Relaxed structures from a DFT study of the aqueous cleavage of the Si-N bond of Si(NH2)2-NH in the ring Si(NH2)2NH(SiH2NH)2 (a cluster model of silicon nitride) by water (helped by H3PO4); 3 further explicit waters

They can include metastable forms and fragments. Learned potentials proposed many of the starting structures.

The reactants' complex (22 H, 5 N, 8 O, 1 P and 3 Si atoms, singlet), relaxed in B3LYP-D4 in a continuum of water:
39
pbc="F F F"
N 3.327 -2.625 -0.959
Si 2.037 -1.759 -0.281
N 1.739 -0.482 -1.555
N 0.537 -2.541 -0.062
Si -0.503 -2.468 1.326
N -0.092 -1.044 2.208
Si 1.485 -0.417 2.482
N 2.476 -1.013 1.187
O 0.141 -1.602 -3.611
O -0.389 1.055 -0.749
P -1.765 0.665 -1.25
O -2.449 1.929 -1.953
O -2.702 0.315 -0.006
O -1.857 -0.472 -2.222
O -2.011 1.358 2.342
O -2.228 4.2 -0.574
O -0.333 3.04 1.02
H 3.439 -2.706 -1.968
H 3.724 -3.43 -0.479
H 2.57 0.07 -1.793
H 1.358 -0.893 -2.437
H 0.26 -3.186 -0.803
H -0.31 -3.689 2.155
H -1.926 -2.415 0.925
H -0.856 -0.382 2.375
H 2.11 -0.861 3.757
H 1.4 1.063 2.528
H 3.482 -0.876 1.305
H 0.985 0.179 -1.231
H 0.163 -1.207 -4.495
H -0.626 -1.167 -3.149
H -2.392 2.783 -1.429
H -2.451 0.732 0.87
H -2.736 1.806 2.804
H -1.392 2.071 2.051
H -1.534 3.947 0.081
H -3.019 4.393 -0.047
H 0.555 3.323 1.284
H -0.217 2.305 0.354

The products' complex (22 H, 5 N, 8 O, 1 P and 3 Si atoms, singlet), relaxed in B3LYP-D4 in a continuum of water:
39
pbc="F F F"
N 0.513 -0.506 -1.287
Si -0.759 0.418 -0.082
N -1.881 1.429 1.139
N -2.117 -0.378 -0.795
Si -2.304 -1.761 -1.815
N -1.333 -3.072 -1.228
Si -1.161 -3.682 0.379
N 0.26 -2.99 1.134
O -0.007 -0.27 1.24
O 1.359 3.432 1.059
P 1.379 2.727 2.51
O 1.948 1.243 2.214
O -0.037 2.599 3.007
O 2.392 3.452 3.332
O -0.173 1.893 -0.599
O 1.883 2.297 -2.353
O 3.139 0.681 -0.378
H 0.435 -0.23 -2.271
H 0.43 -1.528 -1.264
H -1.283 1.927 1.832
H -2.51 0.828 1.678
H -3.022 -0.032 -0.477
H -1.851 -1.54 -3.212
H -3.76 -2.045 -1.819
H -0.95 -3.676 -1.96
H -2.305 -3.259 1.217
H -1.091 -5.162 0.301
H 1.148 -3.223 0.68
H -2.462 2.134 0.675
H 0.17 -1.261 1.2
H 1.477 -0.274 -0.993
H 1.23 0.609 1.922
H 2.051 3.243 -2.483
H 2.836 1.367 -1.007
H 0.494 1.951 -1.323
H 1.926 1.907 -3.24
H 0.361 -3.209 2.129
H 0.74 2.971 0.438
H 2.833 0.987 0.498

An intermediate (22 H, 5 N, 8 O, 1 P and 3 Si atoms, singlet), relaxed in B3LYP-D4 in a continuum of water:
39
pbc="F F F"
N 2.194 -1.273 0.452
Si 1.307 0.42 0.734
N 1.597 0.883 -0.923
N -0.179 -0.357 1.252
Si -0.994 0.16 2.716
N 0.142 0.834 3.83
Si 1.721 1.494 3.572
N 2.301 0.945 2.038
O 0.484 -2.893 -1.207
O -1.66 2.235 -0.766
P -1.928 1.034 -1.648
O -2.12 -0.256 -0.721
O -0.602 0.733 -2.505
O -3.083 1.079 -2.596
O -0.759 -1.903 -3.456
O 0.259 2.099 0.91
O -3.545 -1.47 -3.564
H 3.155 -1.177 0.104
H 2.256 -1.811 1.322
H 1.719 1.882 -1.089
H 2.326 0.383 -1.432
H -0.127 -1.378 1.222
H -1.638 -1.047 3.29
H -2.068 1.128 2.388
H -0.273 1.094 4.729
H 1.662 2.979 3.652
H 2.676 1.044 4.617
H 3.264 0.608 2.044
H 0.005 -2.581 -2.015
H 0.842 -3.76 -1.448
H 1.678 -1.868 -0.231
H -1.432 -0.309 0.007
H 0.241 0.751 -1.937
H -0.587 -0.963 -3.235
H -1.742 -1.926 -3.515
H -0.529 2.202 0.25
H 0.763 2.928 0.894
H -3.45 -0.532 -3.262
H -3.874 -1.409 -4.473

An intermediate (22 H, 5 N, 8 O, 1 P and 3 Si atoms, singlet), relaxed in B3LYP-D4 in a continuum of water:
39
pbc="F F F"
N 0.137 2.473 -0.634
Si -0.114 0.954 0.615
N -0.222 -0.558 1.901
N -1.092 1.936 1.658
Si -2.597 2.651 1.196
N -2.95 2.033 -0.386
Si -2.599 0.493 -1.093
N -0.985 0.043 -0.604
O 0.029 -2.847 -0.378
O 2.172 -1.753 -1.558
P 2.197 -0.577 -2.512
O 2.92 -0.724 -3.808
O 0.687 -0.142 -2.846
O 2.836 0.686 -1.745
O 2.868 -1.403 1.071
O 1.545 0.872 0.659
O 1.432 -3.709 1.833
H 0.676 2.212 -1.465
H 0.65 3.235 -0.179
H 0.254 -0.365 2.789
H -1.198 -0.768 2.133
H -1.023 1.738 2.657
H -2.567 4.131 1.069
H -3.599 2.31 2.24
H -3.508 2.654 -0.976
H -2.726 0.654 -2.562
H -3.515 -0.597 -0.667
H -0.742 2.872 -0.978
H 0.183 -1.427 1.539
H -0.391 -3.491 -0.966
H 0.789 -2.466 -0.896
H 2.721 -1.565 0.107
H 0.079 -0.074 -2.055
H 2.422 -2.165 1.502
H 2.45 0.826 -0.843
H 0.841 -3.68 2.601
H 1.989 0.05 1.009
H 0.85 -3.535 1.054
H -0.899 -0.975 -0.482

An intermediate (22 H, 5 N, 8 O, 1 P and 3 Si atoms, singlet), relaxed in B3LYP-D4 in a continuum of water:
39
pbc="F F F"
N -0.763 0.912 -1.503
Si -0.75 1.039 0.347
N -1.09 2.982 0.059
N -2.259 0.91 1.167
Si -3.03 -0.196 2.264
N -2.71 -1.779 1.653
Si -1.716 -2.031 0.286
N -0.371 -0.852 0.491
O 0.692 1.495 0.967
O 2.8 -0.044 0.872
P 3.043 -0.627 -0.529
O 4.337 -1.619 -0.408
O 1.921 -1.573 -0.947
O 3.373 0.443 -1.555
O 1.552 2.231 -2.303
O 0.154 -1.392 -2.913
O 1.413 -1.365 2.763
H -0.628 -0.03 -1.927
H -1.617 1.298 -1.924
H -1.096 3.473 0.959
H -0.338 3.415 -0.489
H -2.826 1.758 1.108
H -4.469 0.161 2.275
H -2.524 -0.092 3.657
H -2.953 -2.587 2.228
H -2.339 -1.695 -1.011
H -1.172 -3.402 0.274
H 0.044 -1.02 1.431
H -1.971 3.222 -0.409
H 1.654 2.335 -3.261
H 0.046 1.474 -1.883
H 5.151 -1.145 -0.174
H 0.893 -1.508 -2.253
H 1.491 0.883 0.971
H 2.247 1.559 -2.035
H -0.277 -2.257 -2.968
H 0.438 -1.104 -0.133
H 1.62 -2.311 2.761
H 2.03 -0.962 2.095

An intermediate (22 H, 5 N, 8 O, 1 P and 3 Si atoms, singlet), relaxed in B3LYP-D4 in a continuum of water:
39
pbc="F F F"
N 0.133 1.694 -0.658
Si -0.152 0.02 -1.091
N -1.407 0.622 -2.517
N 0.805 -0.829 -2.269
Si 2.433 -1.4 -2.38
N 2.772 -2.195 -0.883
Si 1.648 -2.189 0.409
N 0.995 -0.518 0.408
O -1.632 -1.955 1.976
O -0.436 0.281 2.738
P -1.148 1.605 2.94
O -0.914 2.317 4.234
O -0.774 2.59 1.738
O -2.732 1.383 2.809
O 3.131 1.47 0.248
O -3.582 0.79 0.358
O -1.484 -0.751 -0.45
H -0.191 2.413 -1.304
H 1.098 1.917 -0.403
H -1.871 -0.167 -2.978
H -2.16 1.204 -2.135
H 0.338 -0.938 -3.171
H 3.439 -0.323 -2.589
H 2.495 -2.3 -3.559
H 3.736 -2.463 -0.677
H 2.332 -2.462 1.689
H 0.495 -3.091 0.228
H 1.815 0.119 0.425
H -2.575 -1.962 2.196
H -1.269 -1.129 2.399
H 0.475 -0.27 1.279
H -0.953 1.171 -3.254
H -0.504 2.167 0.854
H 3.849 1.192 -0.341
H 3.566 1.667 1.092
H -4.39 0.256 0.35
H -3.052 1.125 1.895
H -1.452 -1.262 0.398
H -2.875 0.201 -0.004

An intermediate (22 H, 5 N, 8 O, 1 P and 3 Si atoms, singlet), relaxed in B3LYP-D4 in a continuum of water:
39
pbc="F F F"
N -0.781 -2.026 0.819
Si -0.32 -0.194 0.315
N 0.329 1.605 -0.201
N -0.84 0.426 1.859
Si -2.121 1.597 2.01
N -2.699 1.923 0.41
Si -2.855 0.904 -0.981
N -1.494 -0.191 -0.979
O 0.059 0.062 -3.421
O 1.239 -0.734 0.097
P 2.393 -1.07 -0.955
O 2.079 -2.38 -1.621
O 2.322 0.115 -2.029
O 3.703 -0.941 -0.238
O 3.714 0.043 2.265
O 1.682 1.899 2.537
O -0.412 -3.359 -1.731
H -0.679 -2.665 0.006
H -1.746 -2.116 1.152
H -0.399 2.319 -0.294
H 0.989 1.945 0.513
H -0.879 -0.271 2.606
H -1.672 2.896 2.569
H -3.131 1.02 2.932
H -3.049 2.875 0.274
H -2.876 1.798 -2.164
H -4.083 0.07 -1.005
H -0.174 -2.392 1.559
H 0.842 1.582 -1.088
H 1.532 0.07 -2.646
H -0.112 0.909 -3.861
H 2.409 1.238 2.448
H -0.552 0.046 -2.645
H 3.731 -0.309 1.335
H 4.592 0.426 2.407
H -0.35 -4.324 -1.764
H 0.86 1.369 2.532
H 0.528 -3.035 -1.746
H -1.778 -1.127 -1.277

An intermediate (22 H, 5 N, 8 O, 1 P and 3 Si atoms, singlet), relaxed in B3LYP-D4 in a continuum of water:
39
pbc="F F F"
N 1.825 0.592 -0.15
Si 0.099 0.629 0.571
N 0.183 2.573 0.303
N -0.064 0.852 2.265
Si -0.601 -0.075 3.636
N 0.059 -1.658 3.443
Si 0.956 -2.122 2.067
N 0.134 -1.302 0.693
O 0.965 -2.336 -1.847
O -1.142 0.586 -0.488
P -1.714 0.235 -1.977
O -2.172 1.565 -2.551
O -2.831 -0.767 -1.743
O -0.531 -0.36 -2.753
O 1.646 1.088 -2.889
O -2.621 -2.043 0.581
O -0.065 3.28 -2.517
H 1.824 0.801 -1.187
H 2.442 1.295 0.276
H 0.199 2.841 -0.703
H -0.673 2.999 0.674
H 0.048 1.825 2.554
H -2.08 -0.162 3.737
H -0.103 0.635 4.839
H -0.255 -2.394 4.078
H 0.905 -3.584 1.873
H 2.353 -1.634 2.02
H 2.32 -0.301 -0.054
H 0.963 3.059 0.76
H 0.358 -1.652 -2.253
H 0.536 -3.189 -2.009
H -2.747 -1.605 -0.31
H -0.87 -1.604 0.706
H 2.303 0.72 -3.498
H 0.826 0.509 -2.961
H 0.653 2.685 -2.812
H -2.734 -2.991 0.418
H -0.875 2.706 -2.576
H 0.479 -1.696 -0.214

An intermediate (22 H, 5 N, 8 O, 1 P and 3 Si atoms, singlet), relaxed in B3LYP-D4 in a continuum of water:
39
pbc="F F F"
N -0.435 -1.752 1.424
Si 0.033 -0.007 0.704
N 0.573 1.682 -0.067
N -1.253 0.767 1.688
Si -2.343 2.05 1.376
N -3.023 1.625 -0.161
Si -2.86 0.022 -0.732
N -1.102 -0.359 -0.837
O -0.056 0.828 -3.304
O 1.352 -0.806 -0.034
P 2.389 -0.812 -1.254
O 2.013 -2.006 -2.128
O 2.225 0.532 -1.984
O 3.772 -0.946 -0.613
O 3.715 0.103 1.769
O 1.213 0.255 2.153
O -0.218 -3.117 -1.216
H -0.36 -2.478 0.696
H -1.38 -1.807 1.816
H 1.283 1.499 -0.81
H -0.174 2.225 -0.509
H -1.345 0.385 2.63
H -1.741 3.404 1.237
H -3.32 2.103 2.493
H -3.478 2.319 -0.755
H -3.428 -0.088 -2.092
H -3.421 -1.016 0.157
H 0.21 -2.02 2.173
H 1.001 2.296 0.632
H 0.852 0.742 -2.892
H -0.216 1.781 -3.362
H 2.242 0.19 2.018
H -0.725 0.127 -1.678
H 4.137 -0.512 2.388
H 3.797 -0.324 0.85
H -0.598 -3.716 -1.875
H 0.998 0.958 2.787
H 0.633 -2.764 -1.613
H -0.963 -1.362 -1.074

An intermediate (22 H, 5 N, 8 O, 1 P and 3 Si atoms, singlet), relaxed in B3LYP-D4 in a continuum of water:
39
pbc="F F F"
N -0.665 -1.816 1.401
Si 0.017 -0.069 0.842
N 0.696 1.595 0.087
N -1.335 0.774 1.702
Si -2.32 2.124 1.346
N -2.957 1.749 -0.222
Si -2.816 0.146 -0.799
N -1.077 -0.296 -0.821
O 0.185 1.006 -3.194
O 1.263 -0.989 0.013
P 2.305 -1.038 -1.151
O 1.997 -2.19 -2.073
O 2.405 0.329 -1.805
O 3.689 -1.378 -0.415
O 3.748 0.058 1.82
O 1.103 0.031 2.208
O -0.422 -3.155 -1.306
H -0.643 -2.505 0.637
H -1.621 -1.788 1.764
H 0.019 2.172 -0.42
H 1.084 2.182 0.83
H -1.463 0.434 2.656
H -1.63 3.441 1.241
H -3.346 2.248 2.414
H -3.351 2.466 -0.831
H -3.325 0.073 -2.186
H -3.469 -0.882 0.04
H -0.074 -2.188 2.15
H 1.458 1.393 -0.586
H 1.059 0.796 -2.771
H 0.114 1.971 -3.152
H 2.763 0.092 1.99
H -0.633 0.215 -1.607
H 3.812 -0.82 0.411
H 4.013 0.978 1.672
H -0.867 -3.613 -2.033
H 0.786 0.623 2.904
H 0.466 -2.881 -1.658
H -0.967 -1.29 -1.097
